Relaxed structures from a DFT study of CH3CO adsorbed on Ir(111) precovered with 7.8 CO per nm²

They can include metastable forms and reference structures, such as a clean host or a free molecule. Learned potentials proposed many of the starting structures, and made any amorphous part.

A slab (C10H3Ir96O9), relaxed in rev-vdW-DF2 with the first 64 atoms held:
118
Lattice="10.9144 0 0 -5.4572 9.4522 0 0 0 27.5" pbc="T T F"
Ir 1.364 0.788 6
Ir 4.093 0.788 6
Ir 6.822 0.788 6
Ir 9.55 0.788 6
Ir 0 3.151 6
Ir 2.729 3.151 6
Ir 5.457 3.151 6
Ir 8.186 3.151 6
Ir -1.364 5.514 6
Ir 1.364 5.514 6
Ir 4.093 5.514 6
Ir 6.822 5.514 6
Ir -2.729 7.877 6
Ir 0 7.877 6
Ir 2.729 7.877 6
Ir 5.457 7.877 6
Ir 0 0 8.228
Ir 2.729 0 8.228
Ir 5.457 0 8.228
Ir 8.186 0 8.228
Ir -1.364 2.363 8.228
Ir 1.364 2.363 8.228
Ir 4.093 2.363 8.228
Ir 6.822 2.363 8.228
Ir -2.729 4.726 8.228
Ir 0 4.726 8.228
Ir 2.729 4.726 8.228
Ir 5.457 4.726 8.228
Ir -4.093 7.089 8.228
Ir -1.364 7.089 8.228
Ir 1.364 7.089 8.228
Ir 4.093 7.089 8.228
Ir 0 1.575 10.456
Ir 2.729 1.575 10.456
Ir 5.457 1.575 10.456
Ir 8.186 1.575 10.456
Ir -1.364 3.938 10.456
Ir 1.364 3.938 10.456
Ir 4.093 3.938 10.456
Ir 6.822 3.938 10.456
Ir -2.729 6.301 10.456
Ir 0 6.301 10.456
Ir 2.729 6.301 10.456
Ir 5.457 6.301 10.456
Ir -4.093 8.665 10.456
Ir -1.364 8.665 10.456
Ir 1.364 8.665 10.456
Ir 4.093 8.665 10.456
Ir 1.364 0.788 12.684
Ir 4.093 0.788 12.684
Ir 6.822 0.788 12.684
Ir 9.55 0.788 12.684
Ir 0 3.151 12.684
Ir 2.729 3.151 12.684
Ir 5.457 3.151 12.684
Ir 8.186 3.151 12.684
Ir -1.364 5.514 12.684
Ir 1.364 5.514 12.684
Ir 4.093 5.514 12.684
Ir 6.822 5.514 12.684
Ir -2.729 7.877 12.684
Ir 0 7.877 12.684
Ir 2.729 7.877 12.684
Ir 5.457 7.877 12.684
Ir 0.016 0.01 14.876
Ir 2.748 0.011 14.905
Ir 1.372 2.356 14.893
Ir 6.802 2.373 14.906
Ir 9.543 2.355 14.878
Ir -2.72 4.719 14.916
Ir 0.002 4.721 14.9
Ir 2.74 4.719 14.876
Ir 5.461 4.725 14.947
Ir -4.085 7.08 14.895
Ir -1.345 7.091 14.912
Ir 1.356 7.093 14.903
Ir 4.1 7.078 14.879
Ir 2.708 9.447 14.879
Ir 4.102 2.358 14.95
Ir -0.006 9.441 14.958
Ir 8.186 1.552 17.017
Ir 1.38 3.944 17.015
Ir -2.72 6.304 17.04
Ir 2.745 6.302 17.032
Ir -4.11 8.684 17.031
Ir 4.117 8.682 17.017
Ir -1.337 3.917 17.088
Ir -0.044 1.571 17.235
Ir 5.485 1.572 17.244
Ir 2.682 1.58 17.272
Ir 4.069 3.979 17.271
Ir 6.877 3.955 17.285
Ir 0.023 6.25 17.277
Ir 5.469 6.37 17.3
Ir -1.393 8.627 17.284
Ir 1.434 8.643 17.295
C -0.625 2.127 19.046
C 2.487 1.586 19.104
C 5.551 1.553 19.091
O -1.098 3.302 19.145
C 7.069 4.1 19.116
C 3.88 4.2 19.098
C 0.155 5.967 19.1
C 5.505 6.763 19.104
C -1.597 8.404 19.106
C 1.789 8.553 19.102
H -0.074 0.36 20.177
O 5.585 1.535 20.247
O 3.764 4.357 20.238
O 0.26 5.771 20.234
O 5.532 7.038 20.229
O -1.725 8.248 20.246
O 2.031 8.491 20.234
C -0.632 1.294 20.293
O 2.375 1.604 20.257
O 7.187 4.223 20.259
H 9.232 1.056 20.53
H -0.229 1.883 21.13

A slab (C10H3Ir96O9), relaxed in rev-vdW-DF2 with the first 64 atoms held:
118
Lattice="10.9144 0 0 -5.4572 9.4522 0 0 0 27.5" pbc="T T F"
Ir 1.364 0.788 6
Ir 4.093 0.788 6
Ir 6.822 0.788 6
Ir 9.55 0.788 6
Ir 0 3.151 6
Ir 2.729 3.151 6
Ir 5.457 3.151 6
Ir 8.186 3.151 6
Ir -1.364 5.514 6
Ir 1.364 5.514 6
Ir 4.093 5.514 6
Ir 6.822 5.514 6
Ir -2.729 7.877 6
Ir 0 7.877 6
Ir 2.729 7.877 6
Ir 5.457 7.877 6
Ir 0 0 8.228
Ir 2.729 0 8.228
Ir 5.457 0 8.228
Ir 8.186 0 8.228
Ir -1.364 2.363 8.228
Ir 1.364 2.363 8.228
Ir 4.093 2.363 8.228
Ir 6.822 2.363 8.228
Ir -2.729 4.726 8.228
Ir 0 4.726 8.228
Ir 2.729 4.726 8.228
Ir 5.457 4.726 8.228
Ir -4.093 7.089 8.228
Ir -1.364 7.089 8.228
Ir 1.364 7.089 8.228
Ir 4.093 7.089 8.228
Ir 0 1.575 10.456
Ir 2.729 1.575 10.456
Ir 5.457 1.575 10.456
Ir 8.186 1.575 10.456
Ir -1.364 3.938 10.456
Ir 1.364 3.938 10.456
Ir 4.093 3.938 10.456
Ir 6.822 3.938 10.456
Ir -2.729 6.301 10.456
Ir 0 6.301 10.456
Ir 2.729 6.301 10.456
Ir 5.457 6.301 10.456
Ir -4.093 8.665 10.456
Ir -1.364 8.665 10.456
Ir 1.364 8.665 10.456
Ir 4.093 8.665 10.456
Ir 1.364 0.788 12.684
Ir 4.093 0.788 12.684
Ir 6.822 0.788 12.684
Ir 9.55 0.788 12.684
Ir 0 3.151 12.684
Ir 2.729 3.151 12.684
Ir 5.457 3.151 12.684
Ir 8.186 3.151 12.684
Ir -1.364 5.514 12.684
Ir 1.364 5.514 12.684
Ir 4.093 5.514 12.684
Ir 6.822 5.514 12.684
Ir -2.729 7.877 12.684
Ir 0 7.877 12.684
Ir 2.729 7.877 12.684
Ir 5.457 7.877 12.684
Ir -0.006 0.008 14.905
Ir 8.17 0.005 14.909
Ir 1.378 2.363 14.882
Ir 4.11 2.352 14.878
Ir 9.552 2.356 14.9
Ir -2.722 4.718 14.882
Ir 0.018 4.729 14.9
Ir 2.72 4.731 14.905
Ir 5.461 4.713 14.88
Ir -4.082 7.101 14.88
Ir -1.344 7.099 14.907
Ir 4.075 7.089 14.886
Ir -2.727 9.435 14.907
Ir 0.011 9.444 14.944
Ir 6.825 2.358 14.953
Ir 1.36 7.075 14.956
Ir 2.748 1.568 17.018
Ir -1.361 3.939 17.021
Ir 4.095 3.93 17.035
Ir -2.733 6.292 17.024
Ir 5.471 6.296 17.014
Ir 4.1 8.648 17.03
Ir 0.015 1.581 17.081
Ir 1.383 3.863 17.243
Ir 1.394 8.651 17.243
Ir 5.433 1.607 17.272
Ir 8.239 1.585 17.292
Ir 6.832 3.995 17.302
Ir -0.016 6.242 17.286
Ir 2.79 6.258 17.305
Ir -4.139 8.643 17.288
Ir -1.401 8.655 17.266
C 8.459 1.681 19.123
C 5.269 1.813 19.099
O 0.452 2.03 19.125
C 1.216 3.047 19.055
C 6.888 4.38 19.109
C -0.219 5.989 19.1
C 3.194 6.235 19.104
C -4.499 8.552 19.1
C 1.449 8.619 19.091
C -1.567 8.65 19.105
H 2.98 3.579 20.15
O 5.168 1.965 20.243
O 6.928 4.64 20.236
O -0.358 5.818 20.238
O 3.481 6.237 20.227
O -4.762 8.491 20.224
O 1.467 8.591 20.247
O 8.597 1.769 20.267
C 1.907 3.429 20.328
O -1.68 8.654 20.256
H 1.504 4.379 20.707
H 1.753 2.646 21.084

A slab (C10H3Ir96O9), relaxed in rev-vdW-DF2 with the first 64 atoms held:
118
Lattice="10.9144 0 0 -5.4572 9.4522 0 0 0 27.5" pbc="T T F"
Ir 1.364 0.788 6
Ir 4.093 0.788 6
Ir 6.822 0.788 6
Ir 9.55 0.788 6
Ir 0 3.151 6
Ir 2.729 3.151 6
Ir 5.457 3.151 6
Ir 8.186 3.151 6
Ir -1.364 5.514 6
Ir 1.364 5.514 6
Ir 4.093 5.514 6
Ir 6.822 5.514 6
Ir -2.729 7.877 6
Ir 0 7.877 6
Ir 2.729 7.877 6
Ir 5.457 7.877 6
Ir 0 0 8.228
Ir 2.729 0 8.228
Ir 5.457 0 8.228
Ir 8.186 0 8.228
Ir -1.364 2.363 8.228
Ir 1.364 2.363 8.228
Ir 4.093 2.363 8.228
Ir 6.822 2.363 8.228
Ir -2.729 4.726 8.228
Ir 0 4.726 8.228
Ir 2.729 4.726 8.228
Ir 5.457 4.726 8.228
Ir -4.093 7.089 8.228
Ir -1.364 7.089 8.228
Ir 1.364 7.089 8.228
Ir 4.093 7.089 8.228
Ir 0 1.575 10.456
Ir 2.729 1.575 10.456
Ir 5.457 1.575 10.456
Ir 8.186 1.575 10.456
Ir -1.364 3.938 10.456
Ir 1.364 3.938 10.456
Ir 4.093 3.938 10.456
Ir 6.822 3.938 10.456
Ir -2.729 6.301 10.456
Ir 0 6.301 10.456
Ir 2.729 6.301 10.456
Ir 5.457 6.301 10.456
Ir -4.093 8.665 10.456
Ir -1.364 8.665 10.456
Ir 1.364 8.665 10.456
Ir 4.093 8.665 10.456
Ir 1.364 0.788 12.684
Ir 4.093 0.788 12.684
Ir 6.822 0.788 12.684
Ir 9.55 0.788 12.684
Ir 0 3.151 12.684
Ir 2.729 3.151 12.684
Ir 5.457 3.151 12.684
Ir 8.186 3.151 12.684
Ir -1.364 5.514 12.684
Ir 1.364 5.514 12.684
Ir 4.093 5.514 12.684
Ir 6.822 5.514 12.684
Ir -2.729 7.877 12.684
Ir 0 7.877 12.684
Ir 2.729 7.877 12.684
Ir 5.457 7.877 12.684
Ir 1.376 2.346 14.891
Ir 6.813 2.347 14.894
Ir 9.552 2.344 14.884
Ir -2.713 4.727 14.899
Ir -0.005 4.727 14.899
Ir 2.731 4.71 14.873
Ir 5.458 4.708 14.877
Ir -4.066 7.095 14.903
Ir 1.344 7.092 14.902
Ir 4.096 7.092 14.865
Ir -5.438 9.45 14.883
Ir 0 9.444 14.948
Ir 2.716 9.448 14.889
Ir 4.097 2.35 14.958
Ir -1.361 7.093 14.959
Ir -2.721 9.445 14.953
Ir -1.359 3.941 17.047
Ir 1.376 3.933 17.022
Ir 6.828 3.935 17.02
Ir 2.762 6.299 17.024
Ir 5.443 6.3 17.021
Ir 4.105 8.63 17.022
Ir -0.036 1.589 17.139
Ir 8.234 1.584 17.14
Ir -1.355 8.654 17.24
Ir 2.691 1.604 17.26
Ir 5.514 1.602 17.271
Ir 4.103 3.998 17.304
Ir -2.757 6.249 17.296
Ir 0.051 6.245 17.298
Ir 1.44 8.649 17.282
Ir -4.15 8.655 17.292
C 9.581 2.007 18.802
O -1.351 3.301 19.019
C 2.46 1.779 19.09
C 5.748 1.776 19.098
C 4.106 4.369 19.115
C -2.917 5.912 19.108
C 0.222 5.914 19.11
C -4.389 8.516 19.114
C 1.69 8.519 19.104
C -1.35 8.623 19.09
H 9.576 0.113 19.857
C 9.575 1.186 20.061
O 2.309 1.899 20.231
O 5.901 1.898 20.239
O 4.108 4.617 20.245
O -3.015 5.673 20.235
O 0.329 5.68 20.236
O 1.843 8.416 20.247
O -1.347 8.598 20.246
O -4.533 8.405 20.257
H -0.45 1.442 20.661
H 8.681 1.442 20.654

A slab (C10H3Ir96O9), relaxed in rev-vdW-DF2 with the first 64 atoms held:
118
Lattice="10.9144 0 0 -5.4572 9.4522 0 0 0 27.5" pbc="T T F"
Ir 1.364 0.788 6
Ir 4.093 0.788 6
Ir 6.822 0.788 6
Ir 9.55 0.788 6
Ir 0 3.151 6
Ir 2.729 3.151 6
Ir 5.457 3.151 6
Ir 8.186 3.151 6
Ir -1.364 5.514 6
Ir 1.364 5.514 6
Ir 4.093 5.514 6
Ir 6.822 5.514 6
Ir -2.729 7.877 6
Ir 0 7.877 6
Ir 2.729 7.877 6
Ir 5.457 7.877 6
Ir 0 0 8.228
Ir 2.729 0 8.228
Ir 5.457 0 8.228
Ir 8.186 0 8.228
Ir -1.364 2.363 8.228
Ir 1.364 2.363 8.228
Ir 4.093 2.363 8.228
Ir 6.822 2.363 8.228
Ir -2.729 4.726 8.228
Ir 0 4.726 8.228
Ir 2.729 4.726 8.228
Ir 5.457 4.726 8.228
Ir -4.093 7.089 8.228
Ir -1.364 7.089 8.228
Ir 1.364 7.089 8.228
Ir 4.093 7.089 8.228
Ir 0 1.575 10.456
Ir 2.729 1.575 10.456
Ir 5.457 1.575 10.456
Ir 8.186 1.575 10.456
Ir -1.364 3.938 10.456
Ir 1.364 3.938 10.456
Ir 4.093 3.938 10.456
Ir 6.822 3.938 10.456
Ir -2.729 6.301 10.456
Ir 0 6.301 10.456
Ir 2.729 6.301 10.456
Ir 5.457 6.301 10.456
Ir -4.093 8.665 10.456
Ir -1.364 8.665 10.456
Ir 1.364 8.665 10.456
Ir 4.093 8.665 10.456
Ir 1.364 0.788 12.684
Ir 4.093 0.788 12.684
Ir 6.822 0.788 12.684
Ir 9.55 0.788 12.684
Ir 0 3.151 12.684
Ir 2.729 3.151 12.684
Ir 5.457 3.151 12.684
Ir 8.186 3.151 12.684
Ir -1.364 5.514 12.684
Ir 1.364 5.514 12.684
Ir 4.093 5.514 12.684
Ir 6.822 5.514 12.684
Ir -2.729 7.877 12.684
Ir 0 7.877 12.684
Ir 2.729 7.877 12.684
Ir 5.457 7.877 12.684
Ir -0.004 0.006 14.907
Ir 8.171 0.007 14.914
Ir 4.101 2.346 14.877
Ir 6.824 2.338 14.904
Ir -1.356 2.361 14.898
Ir 1.379 2.364 14.882
Ir -2.713 4.731 14.879
Ir 0.018 4.74 14.904
Ir 2.713 4.738 14.905
Ir 5.457 4.724 14.863
Ir -4.077 7.1 14.896
Ir 1.361 7.082 14.947
Ir 4.081 7.095 14.886
Ir -2.728 9.423 14.913
Ir 0.009 9.444 14.948
Ir -1.363 7.09 14.955
Ir 2.75 1.569 17.019
Ir -1.363 3.933 17.018
Ir 4.113 3.938 17.03
Ir 6.809 3.948 17.023
Ir 5.464 6.269 17.019
Ir 4.102 8.656 17.035
Ir 0.008 1.587 17.077
Ir 1.388 3.866 17.236
Ir 1.402 8.665 17.249
Ir 5.443 1.631 17.3
Ir 8.226 1.609 17.289
Ir -2.761 6.241 17.293
Ir 0.012 6.247 17.268
Ir 2.8 6.263 17.304
Ir -4.145 8.667 17.284
Ir -1.387 8.675 17.252
C 1.232 3.037 19.045
C 8.421 1.874 19.107
O 0.443 2.04 19.119
C 5.34 1.968 19.11
C -3.007 5.946 19.102
C 0.003 6.085 19.102
C 3.196 6.258 19.105
C -4.503 8.662 19.098
C 1.515 8.718 19.093
C -1.509 8.755 19.095
H 3.001 3.652 20.097
O 8.552 2.07 20.239
O 5.275 2.2 20.243
O -3.171 5.75 20.231
O 3.477 6.27 20.229
O -4.756 8.648 20.226
O -1.597 8.806 20.247
O 1.581 8.759 20.247
C 1.959 3.386 20.308
O -0.013 5.992 20.257
H 1.485 4.259 20.781
H 1.913 2.538 21.006

A slab (C10H3Ir96O9), relaxed in rev-vdW-DF2 with the first 64 atoms held:
118
Lattice="10.9144 0 0 -5.4572 9.4522 0 0 0 27.5" pbc="T T F"
Ir 1.364 0.788 6
Ir 4.093 0.788 6
Ir 6.822 0.788 6
Ir 9.55 0.788 6
Ir 0 3.151 6
Ir 2.729 3.151 6
Ir 5.457 3.151 6
Ir 8.186 3.151 6
Ir -1.364 5.514 6
Ir 1.364 5.514 6
Ir 4.093 5.514 6
Ir 6.822 5.514 6
Ir -2.729 7.877 6
Ir 0 7.877 6
Ir 2.729 7.877 6
Ir 5.457 7.877 6
Ir 0 0 8.228
Ir 2.729 0 8.228
Ir 5.457 0 8.228
Ir 8.186 0 8.228
Ir -1.364 2.363 8.228
Ir 1.364 2.363 8.228
Ir 4.093 2.363 8.228
Ir 6.822 2.363 8.228
Ir -2.729 4.726 8.228
Ir 0 4.726 8.228
Ir 2.729 4.726 8.228
Ir 5.457 4.726 8.228
Ir -4.093 7.089 8.228
Ir -1.364 7.089 8.228
Ir 1.364 7.089 8.228
Ir 4.093 7.089 8.228
Ir 0 1.575 10.456
Ir 2.729 1.575 10.456
Ir 5.457 1.575 10.456
Ir 8.186 1.575 10.456
Ir -1.364 3.938 10.456
Ir 1.364 3.938 10.456
Ir 4.093 3.938 10.456
Ir 6.822 3.938 10.456
Ir -2.729 6.301 10.456
Ir 0 6.301 10.456
Ir 2.729 6.301 10.456
Ir 5.457 6.301 10.456
Ir -4.093 8.665 10.456
Ir -1.364 8.665 10.456
Ir 1.364 8.665 10.456
Ir 4.093 8.665 10.456
Ir 1.364 0.788 12.684
Ir 4.093 0.788 12.684
Ir 6.822 0.788 12.684
Ir 9.55 0.788 12.684
Ir 0 3.151 12.684
Ir 2.729 3.151 12.684
Ir 5.457 3.151 12.684
Ir 8.186 3.151 12.684
Ir -1.364 5.514 12.684
Ir 1.364 5.514 12.684
Ir 4.093 5.514 12.684
Ir 6.822 5.514 12.684
Ir -2.729 7.877 12.684
Ir 0 7.877 12.684
Ir 2.729 7.877 12.684
Ir 5.457 7.877 12.684
Ir 4.1 2.346 14.893
Ir 1.368 2.356 14.89
Ir 6.822 2.364 14.94
Ir 9.55 2.35 14.886
Ir -2.705 4.718 14.9
Ir 0.02 4.726 14.929
Ir 2.722 4.728 14.9
Ir 5.464 4.711 14.876
Ir -4.075 7.095 14.886
Ir -1.344 7.1 14.909
Ir 4.081 7.085 14.878
Ir -5.453 9.444 14.884
Ir -2.727 9.442 14.908
Ir 0.009 9.445 14.94
Ir 2.717 9.446 14.893
Ir 1.364 7.078 14.957
Ir 2.714 1.556 17.04
Ir 4.114 3.932 17.031
Ir -2.73 6.303 17.031
Ir 5.47 6.293 17.015
Ir 4.106 8.641 17.019
Ir -0.006 1.553 17.143
Ir 8.249 1.567 17.142
Ir -1.365 3.946 17.059
Ir 5.454 1.611 17.262
Ir 1.406 3.879 17.251
Ir 6.832 3.983 17.28
Ir -0.005 6.273 17.275
Ir 2.8 6.28 17.295
Ir -4.135 8.643 17.304
Ir -1.393 8.662 17.266
Ir 1.414 8.676 17.26
C 9.557 1.981 18.799
O -1.333 3.273 19.027
C 5.321 1.827 19.096
C 1.56 3.524 19.064
C 6.908 4.326 19.097
C -0.125 6.069 19.108
C 3.149 6.195 19.107
C -4.383 8.442 19.119
C -1.505 8.678 19.108
C 1.511 8.732 19.102
H 9.538 0.074 19.837
C 9.576 1.147 20.052
O 5.241 1.982 20.239
O 1.676 3.282 20.19
O 6.965 4.566 20.226
O 3.381 6.14 20.24
O -0.187 5.918 20.252
O -4.559 8.282 20.252
O -1.577 8.694 20.262
O 1.552 8.744 20.258
H -0.422 1.371 20.622
H 8.713 1.422 20.68

A slab (C8Ir96O8), relaxed in rev-vdW-DF2 with the first 64 atoms held:
112
Lattice="10.9144 0 0 -5.4572 9.4522 0 0 0 27.5" pbc="T T F"
Ir 1.364 0.788 6
Ir 4.093 0.788 6
Ir 6.822 0.788 6
Ir 9.55 0.788 6
Ir 0 3.151 6
Ir 2.729 3.151 6
Ir 5.457 3.151 6
Ir 8.186 3.151 6
Ir -1.364 5.514 6
Ir 1.364 5.514 6
Ir 4.093 5.514 6
Ir 6.822 5.514 6
Ir -2.729 7.877 6
Ir 0 7.877 6
Ir 2.729 7.877 6
Ir 5.457 7.877 6
Ir 0 0 8.228
Ir 2.729 0 8.228
Ir 5.457 0 8.228
Ir 8.186 0 8.228
Ir -1.364 2.363 8.228
Ir 1.364 2.363 8.228
Ir 4.093 2.363 8.228
Ir 6.822 2.363 8.228
Ir -2.729 4.726 8.228
Ir 0 4.726 8.228
Ir 2.729 4.726 8.228
Ir 5.457 4.726 8.228
Ir -4.093 7.089 8.228
Ir -1.364 7.089 8.228
Ir 1.364 7.089 8.228
Ir 4.093 7.089 8.228
Ir 0 1.575 10.456
Ir 2.729 1.575 10.456
Ir 5.457 1.575 10.456
Ir 8.186 1.575 10.456
Ir -1.364 3.938 10.456
Ir 1.364 3.938 10.456
Ir 4.093 3.938 10.456
Ir 6.822 3.938 10.456
Ir -2.729 6.301 10.456
Ir 0 6.301 10.456
Ir 2.729 6.301 10.456
Ir 5.457 6.301 10.456
Ir -4.093 8.665 10.456
Ir -1.364 8.665 10.456
Ir 1.364 8.665 10.456
Ir 4.093 8.665 10.456
Ir 1.364 0.788 12.684
Ir 4.093 0.788 12.684
Ir 6.822 0.788 12.684
Ir 9.55 0.788 12.684
Ir 0 3.151 12.684
Ir 2.729 3.151 12.684
Ir 5.457 3.151 12.684
Ir 8.186 3.151 12.684
Ir -1.364 5.514 12.684
Ir 1.364 5.514 12.684
Ir 4.093 5.514 12.684
Ir 6.822 5.514 12.684
Ir -2.729 7.877 12.684
Ir 0 7.877 12.684
Ir 2.729 7.877 12.684
Ir 5.457 7.877 12.684
Ir 2.755 0.006 14.907
Ir 1.39 2.363 14.881
Ir 6.798 2.365 14.914
Ir 9.538 2.36 14.877
Ir 0.008 4.734 14.886
Ir 2.746 4.723 14.886
Ir 8.173 4.727 14.886
Ir -4.085 7.076 14.891
Ir -1.344 7.091 14.913
Ir 1.356 7.09 14.913
Ir 4.094 7.071 14.885
Ir -5.444 9.441 14.868
Ir 2.704 9.445 14.89
Ir 4.1 2.356 14.957
Ir 5.463 4.718 14.958
Ir -0.003 9.441 14.961
Ir -0.022 1.57 17.036
Ir 8.24 1.568 17.044
Ir -1.336 3.904 17.035
Ir 1.353 3.924 17.03
Ir -2.717 6.289 17.036
Ir 2.744 6.296 17.041
Ir -4.113 8.675 17.027
Ir 4.125 8.689 17.032
Ir 5.486 1.569 17.242
Ir 2.663 1.576 17.294
Ir 6.897 3.943 17.293
Ir 4.066 3.97 17.274
Ir 0.014 6.236 17.281
Ir 5.474 6.36 17.303
Ir -1.392 8.624 17.277
Ir 1.435 8.646 17.288
C 2.305 1.563 19.109
C 5.505 1.555 19.093
C 7.209 4.028 19.114
C 3.884 4.155 19.107
C 0.076 5.885 19.098
C 5.538 6.703 19.119
C -1.597 8.416 19.104
C 1.757 8.535 19.107
O 5.5 1.543 20.248
O 2.067 1.561 20.24
O 7.413 4.104 20.25
O 3.77 4.283 20.25
O 0.124 5.644 20.227
O -1.726 8.271 20.244
O 1.966 8.45 20.241
O 5.59 6.93 20.251
